Relaxed surfaces of Ba3SrCa2Mo2O12 (P-4m2)

Miller indices refer to the conventional cell with roughly a = 6.0 Å, c = 8.5 Å. A slab's termination, or an adsorbate's site, needn't be the most stable one. Unless it was free, the lattice is the bulk crystal's, which may come from another functional.

A (001) slab (6 Ba, 4 Ca, 4 Mo, 24 O and 2 Sr atoms), relaxed in r2SCAN with the first 20 atoms held:
40
Lattice="5.9086 0 0 0 5.9086 0 0 0 30.6163" pbc="T T F"
O 2.954 0 12.115
Sr 0 0 12.268
Ba 2.954 2.954 12.268
O 0 2.954 12.422
O 1.348 1.591 14.326
O 4.561 1.591 14.326
Mo 0 2.954 14.326
O 1.348 4.317 14.326
O 4.561 4.317 14.326
Ca 2.954 0 14.362
O 0 2.954 16.254
Ba 0 0 16.445
Ba 2.954 2.954 16.445
O 2.954 0 16.636
Ca 0 2.954 18.528
Mo 2.954 0 18.565
O 1.591 1.348 18.565
O 4.317 1.348 18.565
O 1.591 4.561 18.565
O 4.317 4.561 18.565
O 0 2.954 7.89
Ba 2.954 2.954 8.247
Ba 0 0 8.257
O 2.954 0 8.269
Ca 0 2.954 10.11
Mo 2.954 0 10.193
O 1.592 1.347 10.21
O 4.317 1.347 10.21
O 1.592 4.562 10.21
O 4.317 4.562 10.21
O 2.954 0 20.528
O 0 2.954 20.671
Ba 2.954 2.954 20.661
Sr 0 0 20.798
Mo 0 2.954 22.456
O 1.309 1.625 22.658
O 4.6 1.625 22.658
O 1.309 4.283 22.658
O 4.6 4.283 22.658
Ca 2.954 0 22.856

A (210) slab (12 Ba, 8 Ca, 8 Mo, 48 O and 4 Sr atoms), relaxed in r2SCAN with the first 36 atoms held:
80
Lattice="8.354 0 0 0 13.2121 0 0 0 26.2608" pbc="T T F"
Ba 0 2.642 11.159
Sr 4.177 2.642 11.159
O 0.191 9.248 11.159
Mo 2.12 9.248 11.159
O 4.024 9.248 11.159
Ca 6.271 9.248 11.159
O 6.234 4.669 11.652
O 2.12 11.064 11.775
O 6.234 11.39 11.884
O 2.12 4.56 11.979
Ca 2.083 0 12.48
O 4.331 0 12.48
Mo 6.235 0 12.48
O 8.163 0 12.48
Ba 0 6.606 12.48
Ba 4.177 6.606 12.48
O 2.12 8.652 12.98
O 6.234 1.822 13.076
O 2.12 2.148 13.185
O 6.234 8.543 13.307
O 0.191 3.964 13.801
Mo 2.12 3.964 13.801
O 4.024 3.964 13.801
Ca 6.271 3.964 13.801
Ba 0 10.57 13.801
Sr 4.177 10.57 13.801
O 6.234 12.596 14.295
O 2.12 5.779 14.417
O 6.234 6.105 14.526
O 2.12 12.487 14.622
Ba 0 1.321 15.122
Ba 4.177 1.321 15.122
Ca 2.083 7.927 15.122
O 4.331 7.927 15.122
Mo 6.235 7.927 15.122
O 8.163 7.927 15.122
O 2.174 1.014 6.994
O 6.197 6.222 8.205
Ca 6.26 1.467 8.555
Mo 2.119 1.314 8.683
O 0.188 1.148 8.792
Ba 8.115 8.006 8.761
O 4.039 1.127 8.9
Sr 4.453 7.916 9.013
O 6.214 9.702 8.957
O 6.19 3.458 9.332
O 2.152 2.994 9.429
O 2.115 9.863 9.353
Ca 2.089 5.216 9.842
Mo 6.244 5.262 9.768
O 4.317 5.436 9.91
O 8.166 5.376 9.873
Ba 4.201 11.755 9.922
Ba 8.334 11.792 9.966
O 2.077 0.056 10.103
O 2.123 7.42 10.456
O 6.272 0.559 10.631
O 6.264 7.118 10.637
O 2.114 3.393 15.647
O 2.112 10.057 15.652
O 6.245 9.76 15.804
O 6.261 3.858 16.129
Sr 4.255 5.304 16.153
Ba 0.031 5.395 16.342
O 4.029 11.764 16.343
O 0.176 11.794 16.362
Ca 6.265 11.957 16.436
Mo 2.113 11.904 16.51
O 6.218 7.307 16.929
O 2.12 0.508 16.968
O 6.221 0.975 17.011
O 2.042 7.414 17.322
O 8.171 2.909 17.508
O 4.34 3.017 17.496
Ba 3.963 9.128 17.5
Ba 0.205 9.186 17.492
Ca 2.104 2.532 17.741
Mo 6.25 2.68 17.665
O 2.101 10.99 18.094
O 6.248 2.94 19.358

A (111) slab (9 Ba, 6 Ca, 6 Mo, 36 O and 3 Sr atoms), relaxed in r2SCAN with the first 24 atoms held:
60
Lattice="8.356 0 0 4.178 9.3405 0 0 0 27.0103" pbc="T T F"
O 2.089 0.795 11.568
Ba 4.178 5.603 11.637
Ba 8.356 5.603 11.637
O 6.267 1.07 11.705
O 6.257 7.576 12.431
O 4.35 2.777 12.548
Ca 2.089 2.806 12.573
Mo 6.267 2.773 12.557
O 8.184 2.768 12.566
O 10.456 7.422 12.739
O 6.267 4.497 13.42
Sr 4.178 9.339 13.505
Ba 8.356 9.339 13.505
O 10.445 4.839 13.591
O 6.278 1.915 14.271
Ca 6.267 6.531 14.437
O 4.006 6.569 14.444
O 8.528 6.56 14.463
Mo 10.445 6.564 14.453
O 2.079 1.761 14.579
O 10.445 8.267 15.305
Ba 4.178 3.734 15.374
Ba 8.356 3.734 15.374
O 6.267 8.542 15.442
Ba 3.958 7.763 8.171
O 3.971 5.023 8.274
O 8.826 4.539 8.428
O 2.634 2.807 8.513
O 6.522 0.378 8.837
Ca 6.281 4.778 8.799
Mo 2.226 4.509 8.942
O 6.051 9.189 9.028
O 10.592 6.346 9.602
Sr 4.349 1.391 9.7
Ba 8.41 1.757 9.852
O 6.195 6.611 9.902
O 6.293 3.636 10.715
O 2.115 4.045 10.705
Mo 6.266 8.411 10.69
Ca 10.416 8.369 10.654
O 8.156 8.451 10.745
O 4.314 8.38 10.857
O 8.544 0.903 16.224
O 4.024 1.014 16.191
O 10.427 5.718 16.204
Mo 2.068 0.912 16.333
Ca 6.288 0.878 16.401
O 6.167 5.91 16.686
Sr 8.294 7.517 16.94
O 2.147 2.648 17.192
Ba 4.128 7.577 17.192
O 6.14 2.958 17.451
O 8.113 4.94 17.944
O 6.462 9.29 17.935
Mo 6.226 4.644 18.147
Ca 10.369 4.615 18.127
O 4.294 4.906 18.102
O 9.896 8.901 18.181
Ba 4.28 1.295 18.912
O 6.261 4.748 19.866

A (100) slab (6 Ba, 4 Ca, 4 Mo, 24 O and 2 Sr atoms), relaxed in r2SCAN with the first 16 atoms held:
40
Lattice="5.9086 0 0 0 8.354 0 0 0 27.3737" pbc="T T F"
Ba 2.954 0 12.202
O 0 0.191 12.202
Mo 0 2.12 12.202
O 0 4.024 12.202
Ba 2.954 4.177 12.202
Ca 0 6.271 12.202
O 1.348 2.12 13.565
O 4.561 2.12 13.565
O 1.591 6.234 13.809
O 4.317 6.234 13.809
Ba 0 0 15.157
Ca 2.954 2.083 15.157
Sr 0 4.177 15.157
O 2.954 4.331 15.157
Mo 2.954 6.235 15.157
O 2.954 8.163 15.157
O 1.491 6.182 8.05
O 4.418 6.182 8.05
Mo 2.954 6.228 9.072
Ca 2.954 2.09 9.327
O 2.954 4.296 9.347
O 2.954 8.184 9.268
Ba 0 8.081 9.398
Sr 0 4.589 9.53
O 1.575 6.254 10.661
O 4.333 6.254 10.661
O 1.329 2.103 10.775
O 4.58 2.103 10.775
O 1.619 6.235 16.577
O 4.29 6.235 16.577
O 1.358 2.111 16.674
O 4.551 2.111 16.674
Ba 2.954 0.291 17.944
Ba 2.954 3.917 17.93
O 0 0.148 18.032
O 0 4.048 18.01
Ca 0 6.267 18.017
Mo 0 2.106 18.256
O 1.441 2.102 19.312
O 4.468 2.102 19.312

A (101) slab (18 Ba, 12 Ca, 12 Mo, 72 O and 6 Sr atoms), relaxed in r2SCAN with the first 44 atoms held:
120
Lattice="10.2324 0 0 0 11.8172 0 0 0 30.2784" pbc="T T F"
Ca 3.414 0 12.73
Ca 8.521 2.954 12.724
Ca 3.414 5.909 12.73
Ca 8.521 8.863 12.724
Sr 10.231 0 13.933
Ba 5.115 2.954 13.933
Sr 10.231 5.909 13.933
Ba 5.115 8.863 13.933
O 5.271 0 14.044
O 7.632 1.348 14.045
O 2.456 1.591 14.021
O 0.124 2.954 14.022
O 2.456 4.317 14.021
O 7.632 4.561 14.045
O 5.271 5.909 14.044
O 7.632 7.257 14.045
O 2.456 7.5 14.021
O 0.124 8.863 14.022
O 2.456 10.226 14.021
O 7.632 10.469 14.045
Mo 1.678 2.954 15.121
Mo 1.678 8.863 15.121
Mo 6.845 0 15.157
Mo 6.845 5.909 15.157
O 0.9 1.591 16.222
O 3.253 2.954 16.235
O 0.9 4.317 16.222
O 0.9 7.5 16.222
O 3.253 8.863 16.235
O 0.9 10.226 16.222
Ba 3.409 0 16.345
O 8.399 0 16.257
O 6.058 1.348 16.27
Ba 8.525 2.954 16.345
O 6.058 4.561 16.27
Ba 3.409 5.909 16.345
O 8.399 5.909 16.257
O 6.058 7.257 16.27
Ba 8.525 8.863 16.345
O 6.058 10.469 16.27
Ca 5.109 2.954 17.548
Ca 5.109 8.863 17.548
Ca 0.002 0 17.554
Ca 0.002 5.909 17.554
Ca 1.784 8.923 8.134
Ca 6.774 11.786 8.112
O 8.617 0.327 9.123
O 5.204 7.406 9.095
O 3.542 9.548 9.093
O 6.244 10.006 9.11
O 0.459 10.287 9.096
O 1.036 1.137 9.233
O 5.565 1.338 9.161
O 6.182 4.052 9.167
O 1.152 7.186 9.205
Ba 8.637 3.077 9.302
O 3.539 3.222 9.302
O 0.71 4.468 9.305
O 8.749 6.123 9.266
Ba 8.531 8.751 9.381
Sr 3.317 5.735 9.512
Sr 3.348 0.185 9.591
Mo 10.223 0.027 10.216
Mo 5.119 2.985 10.17
Mo 0.051 5.883 10.243
Mo 5.049 8.852 10.175
O 6.623 8.59 11.282
O 9.581 1.421 11.366
O 4.199 1.687 11.437
O 6.696 2.753 11.387
O 4.545 4.459 11.357
O 9.363 4.641 11.441
Ba 6.859 5.85 11.435
O 9.642 7.361 11.436
O 4.054 7.693 11.358
O 4.504 10.344 11.359
O 9.274 10.538 11.357
O 1.522 11.597 11.4
Ba 1.717 2.97 11.487
O 1.6 5.774 11.462
Ba 6.796 0.044 11.592
Ba 1.657 8.861 11.616
Sr 6.882 6.011 18.562
Ba 1.722 2.93 18.69
O 4.37 1.256 18.849
O 9.184 1.611 18.813
O 9.052 7.382 18.837
O 1.842 0.206 18.87
O 7 3.421 18.944
O 4.018 4.405 18.943
O 1.921 6.09 18.866
Ba 1.661 8.89 18.854
O 6.905 9.061 18.851
O 9.394 10.154 18.883
O 3.991 10.32 18.902
Sr 6.72 11.707 18.916
O 9.54 4.263 18.994
O 4.562 7.04 18.961
Mo 8.518 2.941 20.022
Mo 8.464 8.889 20.05
Mo 3.459 5.908 20.058
Mo 3.378 11.768 20.082
O 7.526 1.618 20.813
Ba 5.168 2.77 20.879
Ba 0.036 6.032 20.882
O 2.894 7.378 20.979
O 10.013 8.648 20.996
Ba 5.089 8.971 20.979
O 7.787 10.264 21.033
O 4.979 11.629 20.966
Ba 10.102 11.715 20.956
O 2.817 1.522 21.125
O 2.326 4.67 21.133
O 7.449 7.509 21.053
O 2.388 10.619 21.071
O 10.096 2.589 21.166
O 8.06 4.345 21.327
O 4.92 5.491 21.278
Ca 1.675 2.958 22.175
Ca 6.81 5.832 22.162

A (113) slab (15 Ba, 10 Ca, 10 Mo, 60 O and 5 Sr atoms), relaxed in r2SCAN with the first 41 atoms held:
100
Lattice="8.356 0 0 4.178 15.063 0 0 0 28.8432" pbc="T T F"
O 6.267 6.265 12.216
Ba 4.178 13.903 12.375
Sr 8.356 13.903 12.375
O 2.089 6.478 12.534
Mo 2.089 1.719 12.929
O 4.006 1.711 12.934
O 8.528 1.728 12.923
O 6.257 9.429 12.885
Ca 6.267 1.74 12.959
O 10.456 9.142 13.076
O 6.267 12.08 13.406
Ba 4.178 4.633 13.534
Ba 8.356 4.633 13.534
O 10.445 12.25 13.662
O 2.099 0.124 13.992
Ca 6.267 7.527 14.108
O 8.528 7.538 14.145
Mo 10.445 7.547 14.139
O 4.006 7.556 14.133
O 10.435 14.901 14.183
O 2.089 2.789 14.533
Sr 4.178 10.426 14.692
Ba 8.356 10.426 14.692
O 6.267 3.001 14.851
O 2.079 5.952 15.202
O 8.528 13.314 15.24
Mo 10.445 13.306 15.246
O 4.006 13.297 15.252
Ca 6.267 13.326 15.276
O 6.278 5.665 15.393
O 10.445 8.603 15.723
Ba 4.178 1.157 15.851
Ba 8.356 1.157 15.851
O 6.267 8.773 15.979
O 10.456 11.711 16.309
Ca 2.089 4.05 16.426
O 4.35 4.062 16.462
Mo 6.267 4.07 16.456
O 8.184 4.079 16.45
O 6.257 11.424 16.5
O 10.445 14.375 16.851
O 10.41 13.148 8.096
O 6.579 0.979 8.572
O 6.311 4.008 9.201
Ba 3.95 11.511 9.162
Ba 8.574 11.56 9.205
Mo 10.461 14.468 9.356
O 8.517 14.638 9.43
O 4.047 14.151 9.63
Ca 6.267 14.47 9.568
O 6.316 6.907 9.666
O 10.455 9.92 9.808
Ba 4.464 2.28 10.191
O 6.204 10.087 10.18
Sr 7.938 2.377 10.353
Mo 6.269 5.3 10.456
O 4.32 5.257 10.623
Ca 2.089 5.201 10.73
O 8.237 5.196 10.676
O 10.208 12.956 10.747
O 6.491 12.687 10.785
O 6.314 0.54 11.096
O 2.071 0.752 11.254
Ba 4.331 8.125 11.258
Ba 8.233 8.11 11.266
O 2.103 3.336 11.822
O 6.262 3.598 11.762
Mo 6.293 11.023 11.82
Ca 10.449 10.981 11.824
O 4.366 11.086 11.826
O 8.189 10.89 11.857
Ba 4.251 7.053 16.947
Sr 8.234 7.203 16.969
O 6.294 14.484 17.152
O 2.109 2.073 17.49
O 4.345 9.883 17.476
O 8.193 9.852 17.494
O 6.261 2.421 17.556
Ca 10.45 9.807 17.584
Mo 6.259 9.827 17.699
Ba 4.47 12.777 18.022
Ba 8.086 12.774 18.022
O 6.228 4.974 18.137
O 6.293 8.123 18.504
Ca 6.28 0.544 18.636
O 2.093 4.756 18.606
O 10.419 7.787 18.6
O 4.079 0.634 18.69
O 8.517 0.586 18.727
Mo 2.119 0.597 18.905
Sr 4.002 3.38 18.922
Ba 8.449 3.393 19.122
O 6.268 10.984 19.069
O 8.517 6.051 19.616
O 3.977 6.003 19.678
Mo 2.074 6.356 19.72
O 6.325 14.068 19.714
Ca 6.247 6.446 19.837
O 2.166 1.914 20.135
O 2.045 6.637 21.407

A (211) slab (15 Ba, 10 Ca, 10 Mo, 60 O and 5 Sr atoms), relaxed in r2SCAN with the first 42 atoms held:
100
Lattice="10.2324 0 0 -3.4086 11.3135 0 0 0 29.5472" pbc="T T F"
Ca 10.227 0.003 12.255
Ca -1.701 5.654 12.259
O 6.009 1.828 12.719
O 4.364 7.472 12.744
O 0.952 1.935 12.939
O 0.156 4.535 12.945
Ba 5.116 4.629 12.887
O -0.812 7.62 12.939
O -1.579 10.21 12.933
Ba 3.412 10.286 12.887
Mo 1.73 3.585 13.526
Mo -0.024 9.272 13.507
O 3.285 2.647 14.1
Ba 8.526 2.572 14.147
O 2.509 5.235 14.114
Sr 6.822 8.229 14.147
O 1.55 8.323 14.089
O 0.762 10.925 14.076
O 7.583 5.403 14.296
O 5.921 11.011 14.309
Ca 5.12 1.541 14.778
Ca 3.406 7.203 14.775
O -0.812 9.028 15.238
O 0.952 3.358 15.263
Ba 1.704 0.515 15.406
Ba 0 6.172 15.406
O 6.977 0.421 15.464
O 6.009 3.506 15.458
O 5.242 6.096 15.453
O 4.364 9.134 15.458
Mo 6.796 5.159 16.027
Mo 5.142 10.785 16.046
O 9.329 1.121 16.633
O 8.37 4.209 16.608
O 7.583 6.811 16.595
O 6.697 9.847 16.62
Sr 3.41 4.115 16.666
Ba 1.706 9.772 16.666
O 4.171 1.29 16.816
O 2.509 6.898 16.828
Ca -0.005 3.089 17.294
Ca -1.701 8.74 17.298
O 0.415 1.342 8.171
O -0.024 10.935 8.34
O -2.599 10.117 8.516
Mo 1.786 0.364 8.841
Ba 5.273 10.863 9.115
O 7.68 2.511 9.345
O 5.968 7.552 9.35
O 2.599 2.01 9.481
Sr 7.044 5.154 9.586
Ca 1.589 10.017 9.693
Ca 3.487 3.968 9.759
O -0.916 5.734 10.139
O 3.532 8.815 10.299
O 5.935 0.515 10.405
Ba -0.097 3.164 10.366
O 5.406 3.325 10.469
O 3.979 6.1 10.458
Ba -1.914 8.541 10.457
O 1.513 0.018 10.62
Mo 6.823 2.097 10.919
Mo 4.97 7.666 10.868
O 8.4 1.03 11.431
O 5.904 9.328 11.442
O 6.566 6.617 11.626
O 0.751 9.46 11.683
Sr 3.395 1.159 11.822
O 7.706 3.62 11.755
O 2.498 3.855 11.758
Ba 1.669 6.663 11.781
Ba 6.87 2.084 17.781
O 6.034 4.851 17.796
O 0.16 7.595 17.822
O 4.335 10.604 17.826
O 1.989 2.171 17.901
O 0.9 5.032 17.879
Ba 4.982 7.638 17.87
O -0.808 10.754 18.043
Mo 3.518 1.168 18.636
Mo 1.642 6.698 18.605
Sr 0.254 0.304 19.011
Ba -1.66 5.661 19.038
O 4.419 2.739 19.136
O 3.215 5.632 19.056
O 2.382 8.378 19.102
O 4.993 0.069 19.193
O -0.728 2.617 19.391
O -2.117 8.129 19.472
Ca 5.053 4.821 19.81
Ca 3.409 10.17 19.785
O 2.507 1.032 20.168
Ba 1.45 3.591 20.179
O 0.768 6.324 20.174
O 6.275 6.586 20.185
Ba -0.224 9.538 20.353
O 5.094 8.994 20.478
Mo 6.767 8.36 20.859
O -2.72 10.064 20.88
O 7.154 7.87 22.458
